Relaxed structures: Y2PF3

Hydrostatic pressure was applied to Y2PF3. The atoms and the lattice relaxed at each pressure.

Y2PF3 (Cmmm), relaxed in rVV10 (VASP):
{"group": "Cmmm", "cell": {"a": 7.985, "b": 8.675, "c": 4.191}, "sites": [["F", "2d", 0, 0, 0.5], ["F", "4f", 0.25, 0.25, 0.5], ["P", "2b", 0, 0.5, 0], ["Y", "4h", 0.2237, 0.5, 0.5]]}

Y2PF3 (Cmmm), at 2 GPa, relaxed in r2SCAN (VASP):
{"group": "Cmmm", "cell": {"a": 7.892, "b": 8.554, "c": 4.118}, "sites": [["F", "2d", 0, 0, 0.5], ["F", "4f", 0.25, 0.25, 0.5], ["P", "2b", 0, 0.5, 0], ["Y", "4h", 0.2241, 0.5, 0.5]]}

Y2PF3 (Cmmm), at 2 GPa, relaxed in PBEsol (GPAW):
{"group": "Cmmm", "cell": {"a": 7.839, "b": 8.498, "c": 4.078}, "sites": [["F", "2d", 0, 0, 0.5], ["F", "4f", 0.25, 0.25, 0.5], ["P", "2b", 0, 0.5, 0], ["Y", "4h", 0.2245, 0.5, 0.5]]}

Y2PF3 (Cmmm), at 4 GPa, relaxed in r2SCAN (VASP):
{"group": "Cmmm", "cell": {"a": 7.857, "b": 8.503, "c": 4.049}, "sites": [["F", "2d", 0, 0, 0.5], ["F", "4f", 0.25, 0.25, 0.5], ["P", "2b", 0, 0.5, 0], ["Y", "4h", 0.2245, 0.5, 0.5]]}

Y2PF3 (Cmmm), at 4 GPa, relaxed in PBEsol (GPAW):
{"group": "Cmmm", "cell": {"a": 7.807, "b": 8.446, "c": 4.007}, "sites": [["F", "2d", 0, 0, 0.5], ["F", "4f", 0.25, 0.25, 0.5], ["P", "2b", 0, 0.5, 0], ["Y", "4h", 0.2251, 0.5, 0.5]]}

Y2PF3 (Cmmm), at 6 GPa, relaxed in r2SCAN (VASP):
{"group": "Cmmm", "cell": {"a": 7.83, "b": 8.457, "c": 3.984}, "sites": [["F", "2d", 0, 0, 0.5], ["F", "4f", 0.25, 0.25, 0.5], ["P", "2b", 0, 0.5, 0], ["Y", "4h", 0.2251, 0.5, 0.5]]}

Y2PF3 (Cmmm), at 6 GPa, relaxed in PBEsol (GPAW):
{"group": "Cmmm", "cell": {"a": 7.782, "b": 8.401, "c": 3.939}, "sites": [["F", "2d", 0, 0, 0.5], ["F", "4f", 0.25, 0.25, 0.5], ["P", "2b", 0, 0.5, 0], ["Y", "4h", 0.2257, 0.5, 0.5]]}

Y2PF3 (Cmmm), at 6 GPa, relaxed in rVV10 (VASP):
{"group": "Cmmm", "cell": {"a": 7.88, "b": 8.512, "c": 3.968}, "sites": [["F", "2d", 0, 0, 0.5], ["F", "4f", 0.25, 0.25, 0.5], ["P", "2b", 0, 0.5, 0], ["Y", "4h", 0.2252, 0.5, 0.5]]}
